Relaxed structures from a DFT study of an O vacancy near the interface of amorphous Al2O3 on amorphous SiO2

They can include metastable forms and reference structures, such as a clean host or a free molecule. Learned potentials proposed many of the starting structures, and made any amorphous part.

A periodic cell (Al104O295Si70, charge +2), relaxed in HSE06:
469
Lattice="11 11 0 -11 11 0 0 0 24.3453" pbc="T T T"
Si -1.883 5.271 0.112
O 2.958 6.47 0.143
O -0.7 10.151 0.077
Al -5.837 11.984 0.141
Al 2.446 13.717 0.088
Al 6.226 14.853 0.088
Si 7.157 7.257 0.223
Si -3.758 7.452 0.156
O -6.811 8.652 0.228
Al 5.343 11.874 0.168
Al 2.647 3.164 0.335
O 1.895 9.806 0.277
O 0.972 12.726 0.287
O 3.13 16.987 0.303
O -3.191 4.432 0.416
Al 2.583 8.237 0.351
O -6.785 13.412 0.423
Al -5.198 14.737 0.441
Si -2.189 15.996 0.391
O 4.016 12.939 0.488
O 4.314 8.812 0.555
O 1.243 2.149 0.691
O -8.385 10.441 0.654
Al 0.753 10.996 0.768
Al -0.311 3.029 0.949
Al -0.997 8.43 0.931
Al -9.852 11.382 0.866
Al -0.492 13.698 0.86
O -4.641 6.544 1.113
O 8.165 8.275 1.148
O -2.847 8.5 1.069
O -3.432 15.18 1.083
O -1.553 1.903 1.25
O -1.588 12.468 1.248
Al -1.122 18.598 1.192
O 6.186 6.558 1.259
O -1.481 6.221 1.374
O 1.931 19.037 1.535
O -1.513 16.9 1.621
O -5.874 11.219 1.735
O 2.629 14.487 1.715
O 2.791 4.21 1.788
Al -6.825 9.718 1.767
O 5.369 11.155 1.806
O 5.642 14.784 1.785
Al 2.4 17.334 1.82
O 2.002 7.754 1.932
Al 2.542 6.046 2.103
Al 4.641 9.561 2.129
Al 4.186 13.833 2.103
O -5.522 15.023 2.191
O -0.036 14.465 2.378
O 0.016 3.945 2.467
O -0.398 8.598 2.526
O -10.265 10.846 2.536
O -0.44 19.448 2.534
Al -5.589 6.774 2.63
O -5.354 8.579 2.593
O 0.8 10.842 2.55
Al 8.615 12.353 2.613
Al -3.637 9.134 2.677
Al 7.622 9.112 2.72
Al -2.499 12.246 2.652
Al -1.062 5.311 2.788
O -3.548 10.851 2.761
O 7.692 10.86 2.797
O 1.213 16.508 2.826
Al 1.314 20.124 2.826
Al 5.624 6.704 2.882
O 5.901 8.552 2.875
Al 1.406 9.131 2.887
Al -6.994 14.541 2.928
Al -3.827 15.099 2.957
Al -0.664 16.068 2.953
Al -4.072 4.089 3.055
Al 1.566 14.664 3.138
O 3.685 17.493 3.094
O 3.934 6.383 3.214
O -7.876 9.758 3.193
O 3.263 9.814 3.176
O -3.892 13.259 3.166
O 7.174 13.279 3.233
Al -5.136 11.934 3.252
Al 6.014 11.915 3.348
O -2.435 4.498 3.529
O 1.578 5.643 3.62
O 4.484 13.016 3.633
O -6.6 12.999 3.725
O -2.196 15.304 3.675
O -4.84 5.584 3.788
O -1.226 1.447 3.946
Al 1.182 3.857 3.866
O -2.689 8.393 3.939
Al 0.376 11.863 3.939
O 1.683 13.015 3.937
Al 0.429 0.794 3.968
O -1.357 12.308 3.992
O -4.519 16.597 3.976
O -2.582 19.339 4.044
O 1.605 2.08 4.088
O -0.894 6.306 4.17
Al -0.806 8.047 4.23
O 2.823 15.101 4.348
O -0.81 17.215 4.277
Al -0.765 18.942 4.291
O 3.054 3.972 4.421
O 0.983 8.572 4.531
O 1.003 19.507 4.466
O -5.475 10.808 4.643
Al -7.141 10.227 4.707
O 5.578 10.821 4.683
Al 3.027 16.798 4.705
Al 3.009 5.827 4.779
Al 3.868 10.328 4.761
Al 3.162 13.382 4.982
Al -7.782 13.225 5.111
O -0.068 3.573 5.296
Al -1.901 5.266 5.267
Al -1.855 16.172 5.327
Al -1.482 2.422 5.38
Al -1.587 13.392 5.385
O -0.125 14.327 5.405
O -10.701 10.825 5.466
O 0.261 10.904 5.477
Al -4.866 5.983 5.644
O 3.554 8.827 5.642
O -8.008 11.469 5.635
O 2.994 11.567 5.623
Al -3.143 8.239 5.679
O -7.471 8.779 5.659
O 4.399 5.731 5.849
O -3.102 6.397 5.809
Al 7.926 8.209 5.772
O 4.355 16.771 5.806
Al -4.763 16.935 5.776
O -2.55 3.675 5.968
Al 1.862 8.349 6.009
O -3.033 10.06 6.022
O -2.958 17.399 6.034
Al 1.835 19.311 5.974
O 6.124 7.743 6.1
O -4.933 7.778 6.051
O -1.225 8.34 6.088
O 8.014 10.041 6.069
O -2.63 14.652 6.054
O 1.954 17.571 6.083
O -1.129 19.353 6.135
Al -4.511 11.031 6.188
Al 6.547 11.015 6.241
O 2.027 6.638 6.25
Al 9.732 10.404 6.417
Al -1.331 10.481 6.41
O 6.662 12.669 6.536
O -0.758 5.595 6.644
Al -9.399 11.11 6.649
Al 1.59 11.171 6.616
O -4.473 12.671 6.569
O -1.521 12.266 6.729
O 9.623 12.272 6.659
O -7.487 13.948 6.741
O 3.513 13.994 6.659
O -0.693 16.47 6.71
Al -6.275 8.518 6.909
Al 4.745 8.499 6.885
O 6.081 15.575 6.855
Al -0.04 4.081 7.019
Al -0.024 14.915 7.025
O -4.9 15.585 7.019
Al -3.889 14.153 7.144
Al 7.141 14.203 7.069
O -5.393 9.995 7.247
O 5.614 9.984 7.25
Al 4.326 15.572 7.228
Al 4.345 4.565 7.291
O -9.336 9.479 7.384
O 1.69 9.542 7.38
Al -1.161 6.998 7.608
Al -1.21 17.874 7.609
O 1.276 1.471 7.691
O 1.543 4.277 7.657
O 1.264 12.478 7.716
O 1.539 15.229 7.687
Al 1.819 16.943 7.808
Al 1.884 5.981 7.961
O -0.904 10.502 8.154
O 10.084 10.525 8.158
Al -0.479 1.352 8.308
Al 2.501 2.832 8.273
O -0.891 3.172 8.294
Al -0.499 12.327 8.334
Al 2.52 13.826 8.258
O 3.526 16.885 8.305
O 3.594 5.871 8.38
O -0.88 14.115 8.378
O 0.44 6.981 8.482
O -2.239 8.165 8.49
O 4.002 8.747 8.513
O -7.005 8.778 8.534
O 0.446 17.948 8.45
O -2.248 19.123 8.48
O -2.295 5.743 8.692
O -2.282 16.701 8.757
O -3.645 14.289 8.948
O 7.348 14.356 8.876
O 4.256 14.628 8.93
Al -8.577 9.378 9.044
Al 2.447 9.401 9.034
Al -5.307 9.642 8.997
Al 5.688 9.593 9.005
O -6.752 14.613 9.001
Al 8.911 9.719 9.191
Al -2.085 9.752 9.216
Al -2.041 4.099 9.3
O -3.698 10.419 9.329
O 7.296 10.387 9.3
Al -2.03 15.047 9.347
Al -3.252 7.041 9.382
Al -3.241 18.011 9.42
O -4.785 7.933 9.573
O 6.221 7.905 9.616
O -5.966 11.135 9.73
O 5.03 11.095 9.726
Al -5.163 14.642 9.842
Al 5.826 14.664 9.8
O 1.894 2.743 9.942
O -8.6 10.875 9.965
O 2.423 10.865 9.998
O 1.952 13.717 9.956
O -0.189 1.069 10.137
O 1.742 5.471 10.119
Al 3.7 16.347 10.105
Al 3.742 5.314 10.156
O -0.18 12.04 10.174
O 1.755 16.444 10.167
Al 0.667 17.862 10.231
Al 0.662 6.903 10.267
O 1.907 8.207 10.303
O 5.602 16.306 10.345
O 1.875 19.2 10.307
O -5.373 16.275 10.417
Al 6.64 11.639 10.499
Al -4.352 11.657 10.542
O -1.232 4.187 10.84
O -1.484 9.879 10.818
O 9.512 9.881 10.79
Al -9.448 12.248 10.824
Al 1.567 12.238 10.836
O 8.27 12.236 10.852
O -1.264 15.136 10.903
O -2.723 12.217 10.957
O -3.232 6.767 11.106
O 4.004 6.849 11.134
Al -7.002 10.841 11.123
Al 4.013 10.832 11.144
Si 9.625 11.429 11.148
O -5.085 13.417 11.124
O 5.903 13.412 11.063
O -3.219 17.746 11.146
O 3.99 17.873 11.091
Al -5.159 6.982 11.17
Al 5.864 6.96 11.222
O -0.701 7.282 11.195
Si -1.355 11.419 11.21
O -0.689 18.248 11.182
Al 1.486 3.976 11.265
Al 1.537 14.954 11.285
Si 2.941 7.971 11.62
Si 2.919 18.974 11.616
O 3.285 4.162 11.683
O 3.334 15.159 11.682
O -7.333 9.32 11.851
O 3.709 9.302 11.866
O 5.798 10.935 11.944
O -5.239 10.944 11.958
Si -1.977 7.09 12.14
O 3.045 11.925 12.149
O -7.983 11.952 12.101
O 0.904 2.383 12.188
O -3.426 3.986 12.15
O 0.942 13.365 12.203
Si -1.944 18.059 12.161
Si -1.851 4.303 12.337
O -3.423 14.981 12.301
Si -1.837 15.269 12.409
O 0.873 5.001 12.565
Si -4.592 13.972 12.629
Si 6.43 13.966 12.56
O 0.911 15.951 12.6
O -5.016 7.796 12.719
O -0.796 11.608 12.713
O 10.149 11.626 12.658
O 1.987 7.388 12.765
O 6.007 7.773 12.771
O 2.001 18.372 12.775
O -1.779 5.753 13.018
O -1.73 16.735 13.052
O -2.462 8.245 13.153
O -2.428 19.214 13.18
Si -0.271 2.003 13.284
Si 3.669 4.031 13.281
Si -0.207 12.992 13.328
O -5.729 14.881 13.333
O 5.321 14.87 13.312
Si 3.714 15.038 13.278
O -1.308 3.206 13.356
O -1.261 14.178 13.422
Si -4.955 11.255 13.52
Si 6.114 11.255 13.499
O -4.198 12.699 13.547
O 6.878 12.702 13.469
Si 1.613 6.002 13.559
Si 1.636 16.983 13.569
Si -7.809 12.104 13.734
Si -3.975 8.423 13.762
Si 7.063 8.402 13.798
Si 3.26 12.112 13.773
O 3.027 5.309 14.042
O -7.92 13.695 14
O 3.134 13.705 14.016
O 3.07 16.314 14.045
O -4.142 10.021 14.112
O 6.91 10.014 14.105
O -6.396 11.491 14.206
O 4.695 11.524 14.213
O -8.908 11.25 14.537
O 2.22 11.257 14.653
O 0.039 1.705 14.828
O 0.662 6.434 14.772
O 0.654 17.417 14.756
O 0.167 12.708 14.866
O -4.104 7.715 15.207
O 6.925 7.7 15.254
Si -10.001 11.706 15.644
Si 1.041 11.638 15.692
Si -0.039 6.501 16.204
O 0.238 10.336 16.174
Si -0.051 17.522 16.186
O 0.26 21.46 16.322
O -1.24 5.417 16.37
O -1.29 16.496 16.416
O -0.655 7.965 16.521
O -0.603 19.025 16.456
Si -4.253 7.809 16.8
Si 6.768 7.822 16.848
O -9.275 12.581 16.771
O 1.627 12.31 17.022
O -5.699 7.232 17.238
O 1.107 6.219 17.294
O 5.298 7.303 17.317
Si -0.346 9.34 17.302
O -3.988 9.378 17.271
O 7.008 9.4 17.252
O 1.08 17.143 17.254
Si -0.342 20.353 17.335
O -3.293 6.677 17.445
Si -2.294 5.437 17.602
O 8.084 12.147 17.619
O -2.918 12.18 17.596
O -3.288 17.73 17.578
Si -2.235 16.521 17.736
O -2.961 3.943 17.766
O -7.96 8.089 17.921
O -2.908 15.017 17.881
O 3.069 8.313 18.038
O -1.637 9.969 18.02
Si -3.125 10.567 18.026
O 1.335 14.647 18.047
O 1.518 3.794 18.133
O 9.346 9.929 18.073
Si 7.862 10.545 18.054
Si 1.739 2.217 18.227
O 3.355 16.489 18.221
Si -6.877 6.936 18.273
Si 1.76 16.181 18.326
Si 4.148 7.166 18.405
Si 1.596 13.108 18.401
Si 1.761 5.344 18.456
O 3.333 5.75 18.51
Si -3.074 13.538 18.549
Si 7.918 13.513 18.536
O 0.632 9.061 18.563
O 0.633 19.968 18.558
O -1.465 5.862 18.927
O -7.831 12.942 18.927
Si -8.838 8.876 19.01
O -1.34 16.986 19.016
Si 2.117 8.996 19.138
O -8.279 10.37 19.109
O 3.034 13.016 19.141
O 0.628 1.467 19.172
O -4.547 13.275 19.214
O 6.461 13.274 19.241
O 2.666 10.46 19.428
O -3.824 10.736 19.492
O 7.063 10.707 19.472
O 0.548 12.386 19.462
O -2.002 2.581 19.779
O -6.362 7.083 19.82
O -2.018 13.544 19.809
O 1.134 16.507 19.788
O 0.963 5.645 19.858
O 4.681 7.461 19.938
Si -7.764 11.655 19.902
Si -4.748 11.926 20.105
Si -0.587 5.841 20.25
Si 3.189 11.778 20.163
Si 6.257 11.94 20.152
O -6.248 11.417 20.282
Si -0.361 16.859 20.304
O 2.337 19.077 20.407
O 2.238 8.135 20.529
O 4.729 11.588 20.491
Si 0.661 1.252 20.791
Si -7.332 7.435 21.078
Si 0.583 12.135 21.086
Si -1.402 3.156 21.173
O -1.267 4.744 21.205
O -0.79 7.143 21.211
Si 3.622 7.555 21.159
O -8.782 11.93 21.162
Si -1.511 14.188 21.214
O -1.063 15.699 21.162
O -0.218 18.075 21.337
O 0.099 2.62 21.439
O 10.651 11.143 21.378
O 2.18 12.028 21.444
O -4.366 12.248 21.614
O 6.836 12.215 21.604
O -0.217 13.363 21.744
O -0.163 10.845 21.794
O 3.47 6.151 21.908
O -6.652 8.639 21.939
O 3.435 17.163 22.034
O 4.038 8.605 22.345
O -2.709 14.091 22.313
O -2.369 2.833 22.433
O -1.981 9.056 22.473
Si -1.286 7.617 22.631
O -1.177 20.055 22.595
Si -0.015 18.913 22.695
Si 10.066 10.619 22.811
Si 7.739 12.565 22.842
Si -3.457 12.759 22.795
Si -1.292 10.466 22.906
O 1.484 19.501 22.911
O -2.406 11.583 23.088
O 8.637 11.301 23.213
O 2.582 14.874 23.196
O 2.489 4.17 23.322
Si 3.533 5.382 23.329
Si -5.905 9.108 23.258
Si 3.561 16.16 23.316
O -4.524 8.272 23.382
Si 5.105 9.075 23.447
O 5.409 10.62 23.385
O -5.728 10.678 23.387
O 5.095 15.619 23.428
O -2.538 6.607 23.476
O 6.422 8.159 23.458
O -5.988 15.859 23.715
O -2.892 17.163 23.835
O -0.264 7.633 23.855
O 6.648 13.043 24.041
O 0.062 21.84 24.03
O -0.651 4.328 24.145
O -4.447 13.101 24.072
O -0.317 18.188 24.098
O -1.057 15.014 24.223
Al -8.626 8.79 24.326

A periodic cell (Al104O295Si70, charge +1, net moment 1 μB), relaxed in HSE06:
469
Lattice="11 11 0 -11 11 0 0 0 24.3453" pbc="T T T"
Al 2.482 19.368 0.016
Al -5.747 11.968 0.117
O 2.801 6.368 0.155
Si 7.048 7.277 0.238
Si -3.715 7.356 0.185
Al 5.355 11.9 0.21
Al 2.525 13.833 0.17
O 2.956 17.276 0.171
Al 2.655 3.054 0.279
O -6.697 8.62 0.312
O -6.733 13.38 0.329
Si -1.932 5.095 0.397
Al 2.157 8.115 0.384
O 1.075 12.894 0.441
Al -5.227 14.722 0.399
Si -2.236 16.034 0.381
O 4.01 8.738 0.489
Al 6.095 15.737 0.535
O 1.292 1.991 0.63
O -8.444 10.229 0.614
O 4.082 13.063 0.596
Al -9.889 11.218 0.772
O 1.661 9.745 0.856
Al 0.585 11.173 0.86
Al -0.46 13.76 0.872
Al -0.294 2.794 0.972
O -3.222 4.371 1.119
O -4.774 6.472 1.101
Al -0.962 7.805 1.141
O -3.469 15.189 1.053
O -1.439 1.576 1.243
O -2.77 8.27 1.176
O 8.068 8.273 1.176
Al -1.204 18.638 1.192
O 6.095 6.521 1.255
O -1.445 12.406 1.256
O -1.149 6.052 1.517
O -1.555 16.927 1.615
Al -7.018 9.835 1.673
O -5.915 11.215 1.719
O 1.95 18.937 1.656
O 2.772 4.083 1.757
O 5.28 11.09 1.816
O 2.692 14.732 1.755
Al 2.423 17.234 1.885
Al 2.452 5.92 2.023
O 1.82 7.574 2.018
Al 4.466 9.526 2.032
O 5.538 15.048 2.031
Al 4.207 13.948 2.196
O -5.553 14.99 2.159
O -0.062 14.507 2.417
O 0.053 3.641 2.496
O -0.48 8.643 2.529
O -10.281 10.764 2.491
O 0.588 10.96 2.648
Al -2.463 12.218 2.621
Al 8.587 12.248 2.579
O -0.481 19.427 2.55
O -5.193 8.467 2.745
Al -3.551 9.092 2.729
Al 7.468 9.073 2.74
Al 1.335 9.243 2.713
O -3.528 10.822 2.682
Al -5.52 6.752 2.812
O 5.736 8.509 2.833
O 7.596 10.815 2.833
Al 1.287 20.064 2.841
Al 5.49 6.659 2.86
Al -7.003 14.504 2.925
Al -3.864 15.085 2.922
O 1.184 16.526 2.903
Al -3.8 4.112 2.974
Al -0.601 5.237 3.023
Al -0.71 16.1 2.956
O -3.888 13.232 3.072
O 7.188 13.271 3.139
O 3.742 17.401 3.129
O 3.797 6.244 3.195
O -7.875 9.757 3.204
O 3.176 9.823 3.163
Al -5.109 11.895 3.221
Al 1.551 14.699 3.176
Al 5.988 11.89 3.309
O 1.351 5.434 3.517
O -2.171 4.435 3.662
O -6.565 12.984 3.742
O 4.478 13.014 3.655
O -2.258 15.34 3.662
Al 0.388 0.692 3.934
O -1.265 1.361 3.948
Al 1.214 3.594 3.867
O -4.59 5.627 3.871
O 1.692 13.046 3.925
O -2.626 8.454 4.049
Al 0.315 11.963 4.03
O -4.614 16.582 3.956
O -2.666 19.318 4.037
O 1.658 1.881 4.114
O -1.447 12.33 4.052
O -0.898 6.409 4.257
Al -0.781 8.14 4.269
O -0.864 17.215 4.293
Al -0.819 18.936 4.295
O 2.981 3.901 4.404
O 2.808 15.1 4.407
O 0.975 8.677 4.468
O 0.978 19.469 4.486
O -5.437 10.792 4.634
Al -7.093 10.173 4.705
Al 3.828 10.336 4.715
O 5.545 10.827 4.685
Al 2.906 5.752 4.752
Al 3.064 16.778 4.762
Al 3.166 13.373 4.995
Al -7.739 13.135 5.133
Al -1.495 2.415 5.338
O 0.003 3.459 5.308
Al -1.878 5.301 5.302
Al -1.93 16.172 5.318
O -10.712 10.773 5.467
O 0.222 10.966 5.547
Al -1.645 13.341 5.482
O -0.134 14.196 5.466
O -7.448 8.72 5.647
O 3.541 8.841 5.622
O 2.975 11.57 5.624
Al -4.778 5.971 5.711
O -7.944 11.395 5.685
O 4.319 5.665 5.805
Al 7.875 8.195 5.77
Al -3.111 8.261 5.76
O 4.431 16.735 5.807
Al -4.837 16.929 5.753
Al 1.839 8.377 5.929
O -2.488 3.684 6.044
O -3.016 6.434 5.986
O -3.032 17.383 6.018
Al 1.847 19.281 5.972
O 1.966 6.638 6.139
O 6.062 7.73 6.1
O -4.9 7.763 6.098
O 7.989 10.033 6.063
O -3.033 10.062 6.111
O -2.668 14.646 6.059
O 1.992 17.545 6.115
O -1.182 19.324 6.128
O -1.168 8.395 6.162
Al -4.512 11.032 6.203
Al 6.527 11.024 6.216
Al 9.704 10.409 6.407
Al -1.319 10.45 6.484
O 6.683 12.673 6.531
Al -9.395 11.079 6.631
Al 1.589 11.17 6.636
O 9.623 12.269 6.644
O -4.507 12.68 6.557
O -0.689 5.554 6.66
O -7.482 13.908 6.741
O 3.538 13.981 6.682
O -0.734 16.443 6.685
O -1.594 12.235 6.833
Al -6.264 8.495 6.92
Al 4.716 8.541 6.878
O 6.134 15.572 6.923
Al -0.033 4.008 7.013
Al -0.032 14.907 7.031
O -4.946 15.596 7.014
Al -3.938 14.164 7.145
Al 7.186 14.186 7.099
O -5.41 9.993 7.248
Al 4.371 15.55 7.244
Al 4.302 4.555 7.279
O 5.617 9.996 7.252
O -9.323 9.449 7.378
O 1.689 9.522 7.361
O 1.558 4.26 7.636
Al -1.163 6.972 7.597
Al -1.215 17.861 7.594
O 1.28 1.44 7.68
O 1.269 12.47 7.747
O 1.538 15.22 7.679
Al 1.845 16.921 7.849
Al 1.852 5.984 7.852
O 10.075 10.51 8.147
O -0.864 10.483 8.218
Al -0.474 1.324 8.299
Al 2.497 2.81 8.271
O -0.859 3.136 8.325
O 3.544 5.889 8.345
Al 2.52 13.818 8.251
O 3.563 16.871 8.304
Al -0.501 12.322 8.368
O -0.879 14.119 8.397
O 0.439 17.923 8.438
O 0.458 6.971 8.465
O -2.223 8.144 8.518
O -6.989 8.756 8.545
O 3.998 8.76 8.514
O -2.249 19.111 8.48
O -2.261 5.718 8.717
O -2.303 16.693 8.738
O -3.676 14.295 8.944
O 7.387 14.324 8.908
Al -8.561 9.367 9.034
Al 2.429 9.386 9.021
Al -5.29 9.631 8.998
Al 5.693 9.595 8.998
O -6.78 14.632 8.996
O 4.286 14.629 8.952
Al 8.912 9.705 9.192
Al -2.004 4.074 9.321
Al -2.066 9.73 9.251
O -3.683 10.405 9.335
O 7.303 10.379 9.308
Al -2.052 15.044 9.338
Al -3.237 7.014 9.393
Al -3.257 18.003 9.405
O -4.765 7.924 9.593
O 6.214 7.908 9.613
O -5.948 11.139 9.714
O 5.04 11.1 9.718
Al -5.191 14.651 9.845
Al 5.862 14.658 9.809
O 1.894 2.726 9.938
O -8.586 10.863 9.953
O 2.42 10.854 9.983
O 1.964 13.725 9.95
O -0.179 1.038 10.137
Al 3.705 5.331 10.138
Al 3.743 16.331 10.1
O 1.775 16.446 10.13
O 1.743 5.448 10.158
Al 0.677 6.88 10.246
O -0.17 12.047 10.199
Al 0.67 17.855 10.22
O 1.899 8.202 10.307
O 1.889 19.185 10.294
O -5.396 16.287 10.403
O 5.641 16.3 10.357
Al 6.65 11.633 10.503
Al -4.339 11.658 10.529
O 9.521 9.864 10.788
Al -9.442 12.232 10.816
Al 1.583 12.242 10.825
O -1.2 4.165 10.863
O -1.488 9.886 10.86
O -2.715 12.233 10.94
O 8.281 12.217 10.87
O -1.293 15.155 10.894
O -3.212 6.754 11.12
O 3.995 6.86 11.13
Al -6.985 10.84 11.102
Al 4.014 10.819 11.119
O -5.089 13.421 11.123
O 5.922 13.409 11.073
O -3.222 17.745 11.133
O 4.016 17.858 11.094
Al -5.131 6.975 11.196
Al 5.854 6.965 11.219
O -0.682 7.263 11.184
Si -1.353 11.431 11.225
Si 9.636 11.409 11.156
O -0.685 18.246 11.165
Al 1.49 3.959 11.278
Al 1.556 14.961 11.269
Si 2.925 7.973 11.631
Si 2.943 18.966 11.596
O 3.291 4.146 11.69
O 3.349 15.167 11.672
O -7.298 9.309 11.816
O 3.682 9.312 11.883
O -5.219 10.936 11.944
O 5.799 10.925 11.938
Si -1.948 7.079 12.141
O -7.963 11.946 12.08
O 3.078 11.966 12.087
Si -1.944 18.071 12.139
O 0.913 2.359 12.184
O -3.402 3.979 12.165
O 0.954 13.383 12.195
O -3.436 14.992 12.313
Si -1.826 4.291 12.356
Si -1.852 15.29 12.403
O 0.879 4.96 12.601
Si -4.595 13.966 12.631
Si 6.444 13.967 12.566
O 0.925 15.983 12.563
O -0.807 11.642 12.729
O 10.162 11.608 12.667
O 1.984 7.367 12.776
O -4.981 7.76 12.766
O 6.015 7.775 12.771
O 2.028 18.388 12.769
O -1.753 5.746 13.028
O -1.736 16.756 13.044
O -2.423 8.245 13.146
O -2.42 19.241 13.142
Si -0.254 1.987 13.29
Si 3.668 4.016 13.287
Si -0.2 13.027 13.319
O -5.731 14.863 13.348
O 5.334 14.881 13.307
Si 3.727 15.041 13.269
O -1.296 3.186 13.373
O -1.253 14.212 13.413
Si -4.94 11.242 13.508
Si 6.106 11.255 13.492
O -4.187 12.689 13.537
O 6.869 12.7 13.478
Si 1.616 5.98 13.576
Si 1.653 16.996 13.55
Si -7.799 12.086 13.715
Si 3.259 12.115 13.715
Si -3.925 8.412 13.784
Si 7.08 8.417 13.784
O -7.92 13.673 13.999
O 3.144 13.703 13.993
O 3.077 16.314 14.033
O 3.036 5.295 14.055
O -4.124 10.013 14.104
O 6.913 10.025 14.098
O -6.385 11.475 14.189
O 4.677 11.516 14.193
O -8.904 11.21 14.485
O 2.167 11.231 14.493
O 0.677 17.432 14.739
O 0.079 1.702 14.83
O 0.665 6.404 14.792
O 0.184 12.762 14.856
O -3.974 7.735 15.25
O 6.989 7.737 15.249
Si -9.979 11.66 15.614
Si 1.08 11.66 15.613
Si -0.032 6.544 16.223
O 0.258 10.4 16.154
Si -0.024 17.555 16.169
O 0.248 21.42 16.252
O -0.663 8.022 16.441
O -1.217 16.481 16.404
O -0.65 19.03 16.419
O -1.213 5.457 16.473
Si -4.16 7.858 16.84
Si 6.837 7.862 16.844
O 1.83 12.341 16.848
O -9.22 12.447 16.773
O -5.634 7.317 17.218
O 1.118 6.339 17.328
O 5.385 7.295 17.288
O -3.93 9.432 17.302
Si -0.323 9.374 17.254
O 7.048 9.439 17.28
O 1.13 17.284 17.25
Si -0.346 20.348 17.303
O -3.237 6.738 17.557
O -2.873 12.213 17.551
O -3.203 17.772 17.552
O 8.113 12.197 17.661
O 1.608 14.749 17.741
Si -2.177 16.546 17.713
O 1.649 3.826 17.758
Si -2.218 5.51 17.751
O -2.884 4.013 17.932
O -7.849 8.286 17.923
O 3.168 8.31 17.946
O -2.863 15.052 17.855
O -1.577 10.016 18.022
Si -3.06 10.621 18.044
Si 1.815 2.282 18.126
O 9.384 9.968 18.072
Si 7.902 10.591 18.091
Si 1.779 13.221 18.177
Si 1.843 16.26 18.245
O 3.414 16.661 18.222
Si 1.829 5.314 18.328
Si -6.808 7.093 18.269
Si 4.21 7.137 18.343
O 3.397 5.724 18.375
O 0.684 9.027 18.46
Si -3.056 13.567 18.498
O 0.657 19.933 18.492
Si 7.952 13.54 18.625
O -7.755 13.028 18.837
O -1.349 5.999 19.034
Si -8.831 8.975 18.995
Si 2.175 8.987 19.01
O 3.164 13.035 18.991
O -1.273 17.027 18.977
O -8.441 10.515 19.149
O -4.557 13.317 19.1
O 0.69 1.748 19.184
O 2.667 10.48 19.249
O 0.612 12.655 19.18
O 6.479 13.294 19.292
O 7.142 10.746 19.529
O -3.735 10.837 19.521
O 1.144 16.356 19.71
O 1.077 5.365 19.776
O -6.288 7.224 19.815
Si -7.735 11.766 19.85
O -2.042 13.535 19.787
O -1.992 2.52 19.877
O 4.704 7.356 19.897
Si 3.22 11.775 20.004
Si -4.754 12 20.04
O -6.222 11.369 20.104
Si 6.268 11.95 20.198
Si -0.399 5.775 20.311
Si -0.317 16.806 20.266
O 2.277 8.102 20.383
O 4.734 11.518 20.385
O 2.38 19.155 20.377
Si 0.744 1.361 20.771
Si 0.581 12.265 20.767
Si -7.3 7.503 21.054
Si 3.622 7.514 21.092
O -0.376 11.002 21.122
O -8.67 12.163 21.135
O -1.16 15.724 21.102
O -1.209 4.715 21.203
O 10.897 11.058 21.179
O 2.143 12.046 21.214
Si -1.495 14.186 21.173
Si -1.443 3.145 21.278
O -0.063 17.95 21.343
O -0.229 6.991 21.353
O 0.023 2.535 21.611
O -4.558 12.477 21.553
O -0.11 13.462 21.598
O 6.689 12.248 21.696
O 3.39 6.154 21.914
O 3.425 17.169 21.919
O -6.612 8.602 22.029
O 4.035 8.617 22.199
O -2.619 14.002 22.325
O -1.066 20.017 22.34
O -1.453 9.007 22.373
O -2.493 2.882 22.48
Si -0.078 8.129 22.457
Si -1.17 10.613 22.505
Si 10.181 10.58 22.57
Si -3.482 12.706 22.699
Si 0.04 18.874 22.657
O -2.567 11.39 22.75
O 8.766 11.293 22.854
Si 7.727 12.513 22.878
O 1.564 19.345 22.929
O 2.456 4.092 23.289
Si 3.454 5.345 23.317
Si -5.822 9.077 23.322
O 2.595 14.977 23.253
Si 3.504 16.298 23.281
O -4.424 8.256 23.437
O -5.647 10.647 23.391
O 5.088 10.643 23.44
Si 4.896 9.082 23.457
O 6.276 8.236 23.554
O 5.048 15.858 23.564
O -6.05 15.859 23.704
O -2.699 6.254 23.85
O -0.258 10.77 23.773
O -2.971 17.203 23.843
O 0.09 21.759 23.863
O 0.135 7.701 24.066
O -4.363 13.056 24.059
O -0.404 18.277 24.087
O 6.856 12.7 24.227
O -1.085 15.055 24.24
O -0.832 4.085 24.26
